Relaxed point defects in CaPdIn5 (P4/mmm)

Each is one defect in a periodic cell, named by the atoms that it adds and removes. Nearby atoms may have rearranged, and its site needn't be the most stable one. Unless it was free, the lattice is the bulk crystal's, which may come from another functional.

One In vacancy (Ca8In39Pd8), relaxed in PBEsol:
55
Lattice="0 -9.3493 7.4186 -9.3493 0 7.4186 -18.6986 -18.6986 14.8371" pbc="T T T"
In -2.339 -4.688 5.217
In -4.675 -2.337 5.211
Ca -4.676 -9.35 7.429
In -7.039 -7.012 7.354
In -4.675 -11.687 9.629
In -9.349 -11.646 9.618
In -11.674 -9.333 9.622
In -7.025 -9.333 9.622
In -9.349 -7.012 9.61
In -11.674 -4.691 9.622
Pd -4.68 -9.351 11.118
Pd -9.349 -9.316 11.142
Pd -9.349 -4.708 11.142
Pd -9.349 -13.883 11.159
In -11.694 -14 12.635
In -7.004 -14 12.635
In -14.024 -11.687 12.63
In -11.688 -9.336 12.635
In -7.01 -9.336 12.635
In -13.996 -7.012 12.634
In -9.349 -11.623 12.666
In -9.349 -7.012 12.666
Ca -14.023 -18.699 14.848
In -11.659 -16.361 14.772
Ca -9.349 -14.059 14.782
Ca -14.023 -14.023 14.848
Ca -18.699 -18.646 14.907
In -16.362 -16.361 14.851
Ca -18.699 -14.077 14.907
In -16.364 -11.71 14.865
In -11.684 -11.663 14.865
In -18.699 -21.076 17.036
In -14.024 -21.036 17.048
In -13.955 -16.361 17.043
In -20.994 -18.578 17.081
In -16.403 -18.578 17.081
In -20.994 -14.145 17.081
In -16.403 -14.145 17.081
Pd -14.019 -18.7 18.537
Pd -14.019 -14.023 18.537
Pd -18.699 -18.839 18.578
In -18.699 -16.361 19.552
In -16.36 -23.387 20.054
In -18.699 -21.1 20.084
In -21.044 -18.723 20.053
In -16.353 -18.723 20.053
In -23.401 -16.361 20.053
Ca -18.699 -18.663 22.2
In -21.036 -25.711 22.269
Ca -23.375 -23.372 22.266
In -21.033 -21.059 22.284
In -25.713 -21.013 22.284
In -23.442 -25.711 24.461
In -25.723 -23.389 24.459
Pd -23.378 -23.372 25.955
